Relaxed crystal structures

Pb2TiO5 (Immm), relaxed in r2SCAN+rVV10:
{"group": "Immm", "cell": {"a": 3.216, "b": 3.622, "c": 17.582}, "sites": [["Pb", "4i", 0, 0, 0.3337], ["Ti", "2a", 0, 0, 0], ["O", "2d", 0.5, 0, 0.5], ["O", "4i", 0, 0, 0.203], ["O", "4j", 0.5, 0, 0.0734]]}

Pb2TiO5 (Pbam), relaxed in r2SCAN+rVV10:
{"group": "Pbam", "cell": {"a": 7.846, "b": 8.949, "c": 6.423}, "sites": [["Pb", "4g", 0.1245, 0.1616, 0], ["Pb", "4f", 0, 0.5, 0.25], ["Ti", "4h", 0.3926, 0.3612, 0.5], ["O", "4e", 0, 0, 0.3088], ["O", "4g", 0.1719, 0.4418, 0], ["O", "4h", 0.1714, 0.423, 0.5], ["O", "8i", 0.3964, 0.2184, 0.2739]]}

Pb2TiO5 (Aea2), relaxed in r2SCAN+rVV10:
{"group": "Aea2", "cell": {"a": 5.37, "b": 5.37, "c": 14.989}, "sites": [["Pb", "4a", 0, 0, 0], ["Pb", "4a", 0, 0, 0.3306], ["Ti", "4a", 0, 0, 0.6471], ["O", "4a", 0, 0, 0.7596], ["O", "8b", 0.1971, 0.197, 0.1113], ["O", "8b", 0.2447, 0.2554, 0.4291]]}

Pb2TiO5 (Pc), relaxed in r2SCAN+rVV10:
{"group": "Pc", "cell": {"a": 36.182, "b": 5.405, "c": 5.385, "beta": 93.1}, "sites": [["Ti", "2a", 0.005, 0.2408, 0.752], ["Ti", "2a", 0.1317, 0.2496, 0.793], ["Ti", "2a", 0.2579, 0.25, 0.8388], ["Ti", "2a", 0.3841, 0.25, 0.8847], ["Ti", "2a", 0.5106, 0.2498, 0.9306], ["Pb", "2a", 0.0751, 0.2513, 0.2719], ["Pb", "2a", 0.2015, 0.25, 0.3183], ["Pb", "2a", 0.3277, 0.25, 0.3642], ["Pb", "2a", 0.4544, 0.2501, 0.4102], ["Pb", "2a", 0.5857, 0.2422, 0.4579], ["Pb", "2a", 0.6551, 0.2624, -0.011], ["Pb", "2a", 0.7281, 0.2619, 0.5661], ["Pb", "2a", 0.8007, 0.2605, 0.1346], ["Pb", "2a", 0.8729, 0.2646, 0.702], ["Pb", "2a", 0.945, 0.2536, 0.2546], ["O", "2a", -0.0105, 0.5472, 0.9506], ["O", "2a", 0.9955, -0.0563, 0.5474], ["O", "2a", 0.1174, 0.4999, 0.038], ["O", "2a", 0.1176, 0, 0.538], ["O", "2a", 0.2438, 0.5, 0.0837], ["O", "2a", 0.2438, 0, 0.5837], ["O", "2a", 0.37, 0.5, 0.1296], ["O", "2a", 0.37, 0, 0.6296], ["O", "2a", 0.4963, 0.5, 0.1754], ["O", "2a", 0.4961, 0, 0.6754], ["O", "2a", 0.0524, 0.2628, 0.7644], ["O", "2a", 0.1794, 0.25, 0.8103], ["O", "2a", 0.3056, 0.25, 0.8562], ["O", "2a", 0.4319, 0.25, 0.902], ["O", "2a", 0.5582, 0.2465, 0.9479], ["O", "2a", 0.6269, 0.0054, 0.2229], ["O", "2a", 0.6221, 0.4899, 0.7229], ["O", "2a", 0.6947, 0.4439, 0.266], ["O", "2a", 0.704, 0.0677, 0.8717], ["O", "2a", 0.7789, 0.0772, 0.4536], ["O", "2a", 0.7667, 0.4464, 0.8448], ["O", "2a", 0.8393, 0.451, 0.4055], ["O", "2a", 0.8533, 0.0788, 1.0295], ["O", "2a", 0.9282, 0.1018, 0.6177], ["O", "2a", 0.9121, 0.4548, 0.9773]]}

Pb2TiO5 (Pnma), relaxed in r2SCAN+rVV10:
{"group": "Pnma", "cell": {"a": 10.639, "b": 3.629, "c": 11.836}, "sites": [["Pb", "4c", 0.1203, 0.25, 0.2027], ["Pb", "4c", 0.132, 0.25, 0.5462], ["Ti", "4c", 0.1673, 0.25, 0.8721], ["O", "4c", 0.4969, 0.25, 0.0914], ["O", "4c", 0.248, 0.25, 0.0301], ["O", "4c", 0.2099, 0.25, 0.7152], ["O", "4c", 0.5046, 0.25, 0.6182], ["O", "4c", 0.2721, 0.25, 0.383]]}

Pb2TiO5 (P1), relaxed in r2SCAN+rVV10:
{"group": "P1", "cell": {"a": 35.937, "b": 5.402, "c": 5.381, "alpha": 90.04, "beta": 93.98, "gamma": 90.36}, "sites": [["Ti", "1a", 0.003, 0.25, 0.751], ["Ti", "1a", 0.0043, 0.7527, 0.2766], ["Ti", "1a", 0.1298, 0.2708, 0.8196], ["Ti", "1a", 0.13, 0.7701, 0.3211], ["Ti", "1a", 0.2531, 0.2758, 0.8776], ["Ti", "1a", 0.2531, 0.7758, 0.3776], ["Ti", "1a", 0.3771, 0.2812, 0.9351], ["Ti", "1a", 0.3771, 0.7812, 0.4351], ["Ti", "1a", 0.5019, 0.2894, 0.9966], ["Ti", "1a", 0.5019, 0.7835, 0.4894], ["Pb", "1a", 0.0722, 0.2663, 0.2895], ["Pb", "1a", 0.0723, 0.7706, 0.7973], ["Pb", "1a", 0.1964, 0.2734, 0.3514], ["Pb", "1a", 0.1963, 0.7734, 0.8514], ["Pb", "1a", 0.3204, 0.2787, 0.4089], ["Pb", "1a", 0.3204, 0.7788, 0.9088], ["Pb", "1a", 0.4453, 0.2824, 0.4686], ["Pb", "1a", 0.4452, 0.7857, 0.9648], ["Pb", "1a", 0.5745, 0.2935, 0.5084], ["Pb", "1a", 0.5756, 0.7713, 0.0609], ["Pb", "1a", 0.6519, 0.2823, 0.104], ["Pb", "1a", 0.6538, 0.7242, 0.584], ["Pb", "1a", 0.7229, 0.2072, 0.6252], ["Pb", "1a", 0.7271, 0.7574, 0.1247], ["Pb", "1a", 0.7988, 0.2561, 0.1387], ["Pb", "1a", 0.803, 0.7301, 0.6612], ["Pb", "1a", 0.8707, 0.2367, 0.6913], ["Pb", "1a", 0.8767, 0.7562, 0.1655], ["Pb", "1a", 0.9438, 0.2681, 0.2343], ["Pb", "1a", 0.9466, 0.7139, 0.7241], ["O", "1a", 0.9842, 0.0556, 0.0624], ["O", "1a", 0.9962, 0.9367, 0.5818], ["O", "1a", 0.0069, 0.4563, 0.4581], ["O", "1a", 0.9894, 0.5517, 0.9698], ["O", "1a", 0.1178, 0.0177, 0.063], ["O", "1a", 0.1169, 0.0195, 0.5639], ["O", "1a", 0.1171, 0.5196, 0.0647], ["O", "1a", 0.1174, 0.5204, 0.5649], ["O", "1a", 0.2406, 0.0252, 0.1218], ["O", "1a", 0.2406, 0.0252, 0.6218], ["O", "1a", 0.2406, 0.5251, 0.1218], ["O", "1a", 0.2406, 0.5251, 0.6218], ["O", "1a", 0.3642, 0.0305, 0.1791], ["O", "1a", 0.3641, 0.0305, 0.6791], ["O", "1a", 0.3643, 0.5305, 0.1791], ["O", "1a", 0.3642, 0.5305, 0.6791], ["O", "1a", 0.4883, 0.0357, 0.2368], ["O", "1a", 0.4913, 0.0357, 0.7379], ["O", "1a", 0.486, 0.5359, 0.2355], ["O", "1a", 0.4892, 0.5359, 0.7368], ["O", "1a", 0.0521, 0.2433, 0.8207], ["O", "1a", 0.0522, 0.7968, 0.2519], ["O", "1a", 0.1787, 0.273, 0.842], ["O", "1a", 0.1789, 0.772, 0.3442], ["O", "1a", 0.302, 0.2778, 0.9003], ["O", "1a", 0.3019, 0.7779, 0.4002], ["O", "1a", 0.4258, 0.2824, 0.9568], ["O", "1a", 0.4258, 0.784, 0.4584], ["O", "1a", 0.5501, 0.3177, 0.0547], ["O", "1a", 0.5502, 0.7612, 0.4745], ["O", "1a", 0.6191, 0.5055, 0.8077], ["O", "1a", 0.6163, 0.5407, 0.304], ["O", "1a", 0.6173, 0.0394, 0.3105], ["O", "1a", 0.6903, 0.448, 0.395], ["O", "1a", 0.694, 0.5135, 0.8959], ["O", "1a", 0.6744, 0.0275, 0.8416], ["O", "1a", 0.6894, 0.9332, 0.3662], ["O", "1a", 0.7479, 0.1217, 0.2507], ["O", "1a", 0.7516, 0.8925, 0.7832], ["O", "1a", 0.7695, 0.4071, 0.7942], ["O", "1a", 0.7784, 0.6143, 0.2963], ["O", "1a", 0.8568, 0.6003, 0.4997], ["O", "1a", 0.8379, 0.4838, 0.9523], ["O", "1a", 0.8323, -0.0274, 0.9552], ["O", "1a", 0.8203, 1.0939, 0.4887], ["O", "1a", 0.8896, 0.1246, 0.3289], ["O", "1a", 0.9067, 0.9525, 0.8725], ["O", "1a", 0.9089, 0.4665, 0.9538], ["O", "1a", 0.9374, 0.7067, 0.3313], ["O", "1a", 0.9471, 0.3, 0.6248]]}

Pb2TiO5 (Pc), relaxed in r2SCAN+rVV10:
{"group": "Pc", "cell": {"a": 35.162, "b": 5.368, "c": 5.456, "beta": 95.54}, "sites": [["Ti", "2a", 0, 0.2413, 0.745], ["Ti", "2a", 0.1216, 0.2518, 0.8089], ["Ti", "2a", 0.243, 0.2499, 0.8838], ["Ti", "2a", 0.3643, 0.2493, 0.9588], ["Ti", "2a", 0.485, 0.2535, 0.0313], ["Pb", "2a", 0.0632, 0.2487, 0.2896], ["Pb", "2a", 0.1856, 0.2497, 0.3501], ["Pb", "2a", 0.307, 0.25, 0.4236], ["Pb", "2a", 0.4282, 0.2504, 0.4962], ["Pb", "2a", 0.5572, 0.2881, 0.5461], ["Pb", "2a", 0.6395, 0.2824, 0.1181], ["Pb", "2a", 0.7141, 0.2632, 0.6079], ["Pb", "2a", 0.7884, 0.2643, 0.2084], ["Pb", "2a", 0.8626, 0.2649, 0.6967], ["Pb", "2a", 0.9337, 0.2439, 0.2832], ["O", "2a", 0.9844, 0.5513, 0.903], ["O", "2a", 0.0048, 0.958, 0.5119], ["O", "2a", 0.1152, 0.5192, 0.0301], ["O", "2a", 0.1097, -0.0155, 0.5606], ["O", "2a", 0.2324, 0.4993, 0.1271], ["O", "2a", 0.2334, 0.0014, 0.6257], ["O", "2a", 0.3546, 0.4998, 0.2033], ["O", "2a", 0.3537, 0, 0.7025], ["O", "2a", 0.4723, 0.5016, 0.2753], ["O", "2a", 0.4783, -0.0031, 0.7825], ["O", "2a", 0.0517, 0.306, 0.7431], ["O", "2a", 0.1728, 0.2354, 0.8381], ["O", "2a", 0.294, 0.2534, 0.9153], ["O", "2a", 0.4153, 0.2434, 0.9913], ["O", "2a", 0.5358, 0.3124, 0.0696], ["O", "2a", 0.6012, 0.4817, 0.8423], ["O", "2a", 0.6491, 0.0816, 0.4739], ["O", "2a", 0.6776, 0.4634, 0.8544], ["O", "2a", 0.7271, 0.0949, 0.2601], ["O", "2a", 0.7522, 0.4594, 0.9122], ["O", "2a", 0.8019, 0.0961, 0.5729], ["O", "2a", 0.8274, 0.4583, 0.9549], ["O", "2a", 0.874, 0.1022, 0.343], ["O", "2a", 0.903, 0.4511, 0.988], ["O", "2a", 0.9422, 0.1291, 0.6734]]}

Pb2TiO5 (Ima2), relaxed in r2SCAN+rVV10:
{"group": "Ima2", "cell": {"a": 18.095, "b": 8.186, "c": 5.84}, "sites": [["Pb", "8c", 0.0802, 0.1392, 0], ["Pb", "8c", 0.094, 0.5976, 0.0071], ["Ti", "4b", 0.25, 0.1957, 0.3643], ["Ti", "4b", 0.25, 0.6052, 0.3859], ["O", "4a", 0, 0, 0.1804], ["O", "4b", 0.25, 0.0733, 0.615], ["O", "4b", 0.25, 0.1139, 0.0436], ["O", "4b", 0.25, 0.7376, 0.6473], ["O", "8c", 0.0281, 0.1475, 0.6592], ["O", "8c", 0.1402, 0.5734, 0.3849], ["O", "8c", 0.1425, 0.168, 0.3259]]}

Pb2TiO5 (Ima2), relaxed in r2SCAN:
{"group": "Ima2", "cell": {"a": 18.217, "b": 8.212, "c": 5.862}, "sites": [["Pb", "8c", 0.0808, 0.1393, 0], ["Pb", "8c", 0.0934, 0.5958, 0.0092], ["Ti", "4b", 0.25, 0.1961, 0.3629], ["Ti", "4b", 0.25, 0.6054, 0.3842], ["O", "4a", 0, 0, 0.1755], ["O", "4b", 0.25, 0.0748, 0.6127], ["O", "4b", 0.25, 0.1138, 0.042], ["O", "4b", 0.25, 0.7392, 0.6425], ["O", "8c", 0.0291, 0.147, 0.6588], ["O", "8c", 0.141, 0.5719, 0.3823], ["O", "8c", 0.1427, 0.168, 0.3251]]}
